Relaxed surfaces of Lu2GaFe9 (P-6m2)

Miller indices refer to the conventional cell with roughly a = 5.1 Å, c = 8.0 Å. A slab's termination, or an adsorbate's site, needn't be the most stable one. Unless it was free, the lattice is the bulk crystal's, which may come from another functional.

A (0001) slab (18 Fe, 2 Ga and 4 Lu atoms, net moment 44.7 μB), relaxed in r2SCAN with the first 12 atoms held:
24
Lattice="5.0232 0 0 -2.5116 4.3502 0 0 0 29.2904" pbc="T T F"
Lu 0 0 11.643
Fe 2.512 1.45 11.643
Fe 0 2.9 11.643
Fe 2.512 0.015 13.625
Fe 1.269 2.168 13.625
Fe 3.755 2.168 13.625
Lu 0 0 15.665
Fe 2.512 1.45 15.665
Ga 0 2.9 15.665
Fe 2.512 0.015 17.705
Fe 1.269 2.168 17.705
Fe 3.755 2.168 17.705
Ga 0 2.9 7.517
Fe 2.512 1.45 7.686
Lu 0 0 8.058
Fe 2.512 0.005 9.653
Fe 1.26 2.172 9.653
Fe 3.763 2.172 9.653
Lu 0 0 19.632
Fe 2.512 1.45 19.736
Fe 0 2.9 19.719
Fe -1.254 2.176 21.655
Fe 1.254 2.176 21.655
Fe 0 4.348 21.655

A (10-10) slab (27 Fe, 3 Ga and 6 Lu atoms, net moment 68.1 μB), relaxed in r2SCAN with the first 12 atoms held:
36
Lattice="5.0232 0 0 0 8.0452 0 0 0 26.8405" pbc="T T F"
Ga 0 0 11.97
Fe 0 4.023 11.97
Fe 1.269 2.04 12.703
Fe 3.755 2.04 12.703
Fe 1.269 6.005 12.703
Fe 3.755 6.005 12.703
Fe 2.512 0 13.42
Fe 2.512 4.023 13.42
Lu 0 0 14.87
Fe 2.512 2.04 14.856
Lu 0 4.023 14.87
Fe 2.512 6.005 14.856
Ga 2.512 0 7.614
Fe 2.512 4.023 7.656
Fe 1.28 2.047 8.4
Fe 3.743 2.047 8.4
Fe 1.28 5.999 8.4
Fe 3.743 5.999 8.4
Fe 0 0 8.98
Fe 0 4.023 9.058
Lu 2.512 0 10.505
Fe 0 2.023 10.495
Lu 2.512 4.023 10.532
Fe 0 6.022 10.495
Ga 2.512 0 16.293
Fe 2.512 4.023 16.297
Fe 1.266 2.033 17.111
Fe 3.758 2.033 17.111
Fe 1.266 6.012 17.111
Fe 3.758 6.012 17.111
Fe 0 0 17.749
Fe 0 4.023 17.733
Lu 2.512 0 19.137
Lu 2.512 4.023 19.057
Fe 0 1.999 19.155
Fe 0 6.046 19.155

A (11-22) slab (45 Fe, 5 Ga and 10 Lu atoms, net moment 111.5 μB), relaxed in r2SCAN:
60
Lattice="8.7004 0 0 0 9.4846 0 0 0 25.8618" pbc="T T F"
Fe 8.697 0.333 7.763
Ga 3.041 6.816 8.517
Fe 1.397 2.049 8.733
Fe 7.289 2.045 8.722
Fe 6.529 4.407 8.682
Fe 5.732 6.805 8.737
Fe 2.125 9.203 8.739
Fe 6.587 9.168 8.711
Lu 4.335 2.201 8.819
Fe 2.206 4.447 8.775
Lu 0.028 7.063 8.804
Fe 8.69 3.807 9.696
Fe 4.359 8.531 9.764
Fe 2.908 0.744 10.791
Lu 8.699 0.735 10.827
Fe 5.794 0.752 10.779
Fe 2.18 3.106 10.751
Fe 6.505 3.124 10.767
Fe 1.415 5.49 10.815
Lu 4.334 5.531 10.844
Ga 7.247 5.519 10.812
Fe 2.176 7.862 10.802
Fe 6.515 7.883 10.784
Fe 4.359 2.446 11.847
Fe 0.01 7.236 11.884
Fe 2.171 1.755 12.926
Fe 6.503 1.764 12.893
Ga 2.872 4.164 12.931
Fe 5.8 4.164 12.931
Lu 8.678 4.164 12.931
Fe 2.171 6.572 12.936
Fe 1.466 8.906 12.931
Lu 4.354 8.906 12.931
Fe 7.237 8.906 12.931
Fe 6.503 6.563 12.969
Fe 0.01 1.091 13.978
Fe 4.359 5.881 14.015
Fe 1.415 2.838 15.046
Lu 4.334 2.796 15.018
Ga 7.247 2.809 15.049
Lu 8.699 7.593 15.035
Fe 6.515 0.445 15.078
Fe 2.176 0.465 15.06
Fe 2.18 5.221 15.111
Fe 6.505 5.204 15.095
Fe 2.908 7.583 15.071
Fe 5.794 7.576 15.083
Fe 4.359 9.281 16.098
Fe 8.69 4.521 16.166
Lu 4.335 6.127 17.043
Lu 0.028 1.265 17.058
Fe 5.732 1.522 17.124
Fe 2.206 3.881 17.087
Fe 1.397 6.279 17.129
Fe 7.289 6.283 17.14
Fe 2.125 8.609 17.123
Fe 6.529 3.92 17.18
Fe 6.587 8.645 17.151
Ga 3.041 1.512 17.345
Fe 8.697 7.995 18.099

A (10-12) slab (36 Fe, 4 Ga and 8 Lu atoms, net moment 90.1 μB), relaxed in r2SCAN with the first 16 atoms held:
48
Lattice="5.0232 0 0 0 11.8499 0 0 0 26.0852" pbc="T T F"
Ga 0 1.203 11.574
Fe 2.512 7.128 11.574
Fe 2.512 9.55 12.035
Fe 0 3.664 12.077
Fe 2.512 0.139 12.558
Fe 0 6.064 12.558
Lu 2.512 4.999 13.543
Fe 1.243 7.937 13.527
Fe 3.78 7.937 13.527
Lu 0 10.924 13.543
Fe 1.269 2.051 13.569
Fe 3.755 2.051 13.569
Fe 0 3.934 14.527
Ga 2.512 9.859 14.527
Fe 2.512 0.47 15.031
Fe 0 6.356 14.989
Fe 1.296 2.376 7.747
Fe 3.727 2.376 7.747
Fe 1.201 8.408 7.724
Fe 3.822 8.408 7.724
Lu 0 5.779 7.939
Lu 2.512 11.552 7.92
Ga 2.512 4.409 8.552
Fe 0 10.284 8.71
Fe 0 0.868 9.073
Fe 2.512 6.855 9.105
Fe 0 3.349 9.551
Fe 2.512 9.243 9.561
Lu 2.512 2.298 10.596
Fe 1.238 5.254 10.6
Fe 3.786 5.254 10.6
Lu 0 8.203 10.64
Fe 1.26 11.114 10.608
Fe 3.763 11.114 10.608
Fe 2.512 2.879 15.529
Fe 0 8.814 15.501
Lu 0 1.732 16.327
Lu 2.512 7.6 16.351
Fe 1.254 4.741 16.5
Fe 3.769 4.741 16.5
Fe 1.244 10.697 16.541
Fe 3.779 10.697 16.541
Fe 2.512 0.7 17.437
Ga 0 6.569 17.713
Fe 2.512 3.129 17.894
Fe 0 9.14 17.918
Fe 2.512 5.65 18.315
Fe 0 11.587 18.383

A (11-20) slab (45 Fe, 5 Ga and 10 Lu atoms, net moment 112.9 μB), relaxed in r2SCAN:
60
Lattice="8.0452 0 0 0 8.7004 0 0 0 27.7724" pbc="T T F"
Fe 2.017 6.525 7.737
Fe 6.028 6.525 7.737
Ga 0 1.396 8.838
Fe 4.023 1.397 8.891
Lu 0 4.4 8.883
Fe 0 7.301 8.911
Fe 4.023 7.295 8.946
Fe 2.042 8.685 8.926
Fe 6.003 8.685 8.926
Lu 4.023 4.438 8.964
Fe 2.056 2.191 10.078
Fe 5.989 2.191 10.078
Fe 2.032 6.483 10.093
Fe 6.014 6.483 10.093
Fe 0 2.92 11.338
Fe 4.023 2.893 11.35
Lu 0 0.019 11.396
Lu 4.023 0.009 11.416
Fe 2.037 4.329 11.355
Fe 6.008 4.329 11.355
Ga 0 5.799 11.396
Fe 4.023 5.803 11.402
Fe 2.03 2.176 12.603
Fe 6.015 2.176 12.603
Fe 2.039 6.519 12.646
Fe 6.006 6.519 12.646
Ga 0 1.453 13.886
Fe 4.023 1.463 13.886
Lu 0 4.346 13.886
Lu 4.023 4.332 13.886
Fe 0 7.245 13.886
Fe 4.023 7.235 13.886
Fe 2.037 8.687 13.886
Fe 6.009 8.687 13.886
Fe 2.039 6.519 15.126
Fe 6.006 6.519 15.126
Fe 2.03 2.176 15.17
Fe 6.015 2.176 15.17
Lu 0 0.019 16.376
Lu 4.023 0.009 16.356
Fe 0 2.92 16.434
Fe 4.023 2.893 16.423
Fe 2.037 4.329 16.418
Fe 6.008 4.329 16.418
Ga 0 5.799 16.377
Fe 4.023 5.803 16.371
Fe 2.056 2.191 17.694
Fe 5.989 2.191 17.694
Fe 2.032 6.483 17.68
Fe 6.014 6.483 17.68
Lu 4.023 4.438 18.808
Fe 4.023 7.295 18.826
Fe 2.042 8.685 18.846
Fe 6.003 8.685 18.846
Ga 0 1.396 18.934
Fe 4.023 1.397 18.881
Lu 0 4.4 18.889
Fe 0 7.301 18.861
Fe 2.017 6.525 20.035
Fe 6.028 6.525 20.035

A (10-11) slab (27 Fe, 3 Ga and 6 Lu atoms, net moment 67.2 μB), relaxed in r2SCAN with the first 14 atoms held:
36
Lattice="5.0232 0 0 2.5116 9.146 0 0 0 26.082" pbc="T T F"
Ga 2.512 6.387 10.809
Lu 2.512 1.469 11.447
Fe 5.023 5.697 12.084
Fe 5.023 3.22 12.377
Fe 3.78 7.833 12.423
Fe 6.266 7.833 12.423
Fe 5.023 0.78 12.722
Lu 2.512 5.008 13.36
Fe 2.512 0.09 13.998
Fe 1.269 2.175 14.309
Fe 3.755 2.175 14.309
Fe 5.023 6.809 14.317
Ga 5.023 4.318 14.635
Lu 2.512 8.546 15.273
Lu 5.023 3.738 7.882
Fe 2.512 7.713 8.286
Fe 1.279 0.695 8.612
Fe 3.744 0.695 8.612
Fe 2.512 5.238 8.609
Fe 2.512 2.799 8.931
Lu 5.023 7.159 9.558
Fe 5.023 2.124 10.152
Fe 1.238 4.267 10.468
Fe 3.785 4.267 10.468
Fe 2.512 8.841 10.456
Fe 2.512 3.603 15.907
Fe 2.512 1.123 16.213
Fe 3.737 5.773 16.236
Fe 6.31 5.773 16.236
Fe 5.023 7.806 16.665
Lu 5.023 2.777 17.11
Fe 2.512 7.206 17.795
Fe 1.209 0.199 18.047
Fe 3.814 0.199 18.047
Fe 2.512 4.708 18.016
Ga 2.512 2.292 18.537

A (20-21) slab (45 Fe, 5 Ga and 10 Lu atoms, net moment 113.6 μB), relaxed in r2SCAN with the first 24 atoms held:
60
Lattice="5.0232 0 0 2.5116 16.668 0 0 0 25.9067" pbc="T T F"
Fe 5.023 4.666 10.923
Fe 3.78 12.994 10.944
Fe 6.266 12.994 10.944
Fe 5.023 10.893 11.12
Lu 2.512 6.631 11.469
Fe 5.023 2.369 11.819
Fe 1.269 0.264 12.009
Fe 3.755 0.264 12.009
Fe 5.023 8.604 11.988
Fe 5.023 14.776 12.169
Lu 2.512 10.514 12.519
Ga 5.023 6.253 12.869
Fe 1.269 4.092 13.044
Fe 3.755 4.092 13.044
Fe 5.023 12.432 13.023
Fe 2.512 1.991 13.219
Lu 2.512 14.397 13.569
Fe 5.023 10.136 13.919
Fe 1.269 8.031 14.109
Fe 3.755 8.031 14.109
Fe 5.023 16.37 14.087
Fe 2.512 5.874 14.269
Lu 5.023 1.612 14.619
Ga 5.023 14.019 14.969
Fe 2.512 3.418 7.683
Fe 1.291 1.291 7.908
Fe 3.732 1.291 7.908
Fe 2.512 15.83 8.028
Lu 5.023 11.885 8.521
Ga 2.512 7.368 8.692
Fe 1.284 5.174 8.909
Fe 3.739 5.174 8.909
Fe 2.512 13.536 8.908
Fe 5.023 3.09 8.981
Lu 5.023 15.584 9.389
Fe 2.512 11.276 9.752
Fe 5.023 0.784 9.879
Fe 3.757 9.189 9.905
Fe 6.289 9.189 9.905
Fe 5.023 7.038 9.965
Lu 2.512 2.723 10.444
Ga 2.512 15.146 10.81
Fe 2.512 3.534 15.138
Fe 3.782 11.845 15.195
Fe 6.264 11.845 15.195
Fe 2.512 9.766 15.284
Lu 5.023 5.424 15.651
Fe 2.512 1.225 16.133
Fe 2.512 7.497 16.144
Fe 2.512 13.618 16.344
Fe 3.763 15.789 16.252
Fe 6.284 15.789 16.252
Lu 5.023 9.355 16.563
Fe 1.201 3.048 17.113
Fe 3.822 3.048 17.113
Ga 2.512 5.241 17.101
Fe 2.512 11.295 17.178
Fe 5.023 0.896 17.386
Lu 5.023 13.182 17.666
Fe 2.512 15.112 18.157

A (21-30) slab (63 Fe, 7 Ga and 14 Lu atoms, net moment 159.3 μB), relaxed in r2SCAN with the first 36 atoms held:
84
Lattice="8.0452 0 0 0 13.2901 0 0 0 27.5465" pbc="T T F"
Ga 0 11.391 11.445
Fe 4.023 11.391 11.445
Fe 2.04 3.327 11.705
Fe 6.005 3.327 11.705
Fe 2.04 9.953 11.722
Fe 6.005 9.953 11.722
Fe 0 8.544 11.993
Fe 4.023 8.544 11.993
Lu 0 5.696 12.541
Lu 4.023 5.696 12.541
Fe 2.04 12.35 12.553
Fe 6.005 12.35 12.553
Ga 0 2.848 13.09
Fe 4.023 2.848 13.09
Fe 2.04 8.074 13.35
Fe 6.005 8.074 13.35
Fe 2.04 1.409 13.366
Fe 6.005 1.409 13.366
Fe 0 0 13.638
Fe 4.023 0 13.638
Fe 2.04 3.807 14.197
Fe 6.005 3.807 14.197
Lu 0 10.442 14.186
Lu 4.023 10.442 14.186
Ga 0 7.594 14.734
Fe 4.023 7.594 14.734
Fe 2.04 6.156 15.011
Fe 6.005 6.156 15.011
Fe 2.04 12.82 14.994
Fe 6.005 12.82 14.994
Fe 0 4.746 15.282
Fe 4.023 4.746 15.282
Lu 0 1.899 15.83
Lu 4.023 1.899 15.83
Fe 2.04 8.553 15.841
Fe 6.005 8.553 15.841
Fe 2.005 11.425 7.736
Fe 6.04 11.425 7.736
Ga 0 1.918 8.182
Fe 4.023 1.888 8.192
Fe 2.046 0.497 8.525
Fe 5.999 0.497 8.525
Fe 0 12.401 8.728
Fe 4.023 12.407 8.755
Fe 2.048 2.827 9.3
Fe 5.998 2.827 9.3
Lu 0 9.537 9.267
Lu 4.023 9.605 9.339
Ga 0 6.587 9.767
Fe 4.023 6.618 9.821
Fe 2.047 5.225 10.13
Fe 5.998 5.225 10.13
Fe 2.03 11.825 10.05
Fe 6.015 11.825 10.05
Fe 0 3.844 10.284
Fe 4.023 3.806 10.343
Lu 0 0.973 10.911
Lu 4.023 0.965 10.932
Fe 2.056 7.594 10.872
Fe 5.989 7.594 10.872
Ga 0 12.343 16.342
Fe 4.023 12.346 16.349
Fe 2.055 4.312 16.694
Fe 5.99 4.312 16.694
Fe 2.033 10.91 16.689
Fe 6.012 10.91 16.689
Fe 0 9.499 16.899
Fe 4.023 9.51 16.888
Lu 0 6.666 17.442
Lu 4.023 6.708 17.358
Fe 2.027 13.261 17.511
Fe 6.019 13.261 17.511
Fe 4.023 3.745 18.002
Ga 0 3.742 18.068
Fe 1.989 9.045 18.215
Fe 6.056 9.045 18.215
Fe 2.047 2.351 18.259
Fe 5.999 2.351 18.259
Fe 0 0.98 18.521
Fe 4.023 0.963 18.501
Lu 0 11.428 19.039
Lu 4.023 11.443 18.962
Fe 2.018 0.43 19.825
Fe 6.027 0.43 19.825

A (20-23) slab (63 Fe, 7 Ga and 14 Lu atoms, net moment 156.1 μB), relaxed in r2SCAN with the first 31 atoms held:
84
Lattice="5.0232 0 0 2.5116 20.7175 0 0 0 26.7835" pbc="T T F"
Ga 2.512 5.335 11.28
Fe 2.512 7.842 11.427
Fe 3.78 18.187 11.445
Fe 6.266 18.187 11.445
Fe 2.512 10.286 11.562
Lu 2.512 15.237 11.843
Fe 2.512 20.188 12.125
Fe 5.023 1.933 12.236
Fe 3.755 12.278 12.253
Fe 6.292 12.278 12.253
Fe 5.023 4.421 12.406
Lu 5.023 9.372 12.688
Ga 5.023 14.323 12.969
Fe 1.243 6.458 13.134
Fe 3.78 6.458 13.134
Fe 5.023 16.83 13.117
Fe 5.023 19.274 13.251
Lu 2.512 3.508 13.533
Fe 2.512 8.459 13.814
Fe 1.269 0.549 13.943
Fe 3.755 0.549 13.943
Fe 2.512 10.922 13.925
Fe 2.512 13.41 14.096
Lu 2.512 18.361 14.377
Ga 5.023 2.595 14.659
Fe 5.023 5.102 14.806
Fe 3.755 15.446 14.823
Fe 6.292 15.446 14.823
Fe 5.023 7.546 14.94
Lu 5.023 12.497 15.222
Fe 5.023 17.448 15.503
Ga 5.023 7.897 7.915
Lu 5.023 3.375 7.96
Fe 1.308 0.219 8.136
Fe 3.716 0.219 8.136
Fe 5.023 10.489 8.179
Fe 5.023 12.952 8.247
Lu 5.023 18.33 8.714
Fe 2.512 2.22 8.807
Fe 2.512 4.667 8.897
Fe 2.512 7.165 8.947
Fe 3.778 14.937 8.945
Fe 6.268 14.937 8.945
Lu 2.512 12.182 9.431
Ga 2.512 17.031 9.526
Fe 1.256 9.14 9.748
Fe 3.767 9.14 9.748
Fe 2.512 19.565 9.725
Fe 5.023 1.288 9.843
Lu 5.023 6.321 10.27
Fe 5.023 11.169 10.437
Fe 1.244 3.327 10.572
Fe 3.779 3.327 10.572
Fe 5.023 13.652 10.553
Fe 5.023 16.185 10.676
Lu 2.512 0.419 11.045
Fe 1.252 9.535 15.629
Fe 3.771 9.535 15.629
Fe 5.023 19.915 15.641
Fe 2.512 1.696 15.755
Lu 2.512 6.617 16.051
Ga 2.512 11.554 16.347
Fe 1.277 3.714 16.529
Fe 3.746 3.714 16.529
Fe 2.512 14.041 16.515
Fe 2.512 16.521 16.642
Lu 5.023 0.609 16.789
Fe 5.023 5.671 17.29
Fe 5.023 8.198 17.322
Fe 3.77 18.522 17.336
Fe 6.276 18.522 17.336
Fe 5.023 10.696 17.399
Lu 5.023 15.5 17.605
Fe 2.512 2.253 18.026
Fe 3.804 12.731 18.162
Fe 6.242 12.731 18.162
Fe 2.512 4.824 18.309
Ga 5.023 20.444 18.333
Lu 2.512 9.495 18.401
Fe 2.512 14.699 18.816
Fe 1.328 6.891 18.874
Fe 3.695 6.891 18.874
Fe 2.512 17.151 18.921
Fe 2.512 19.674 19.017
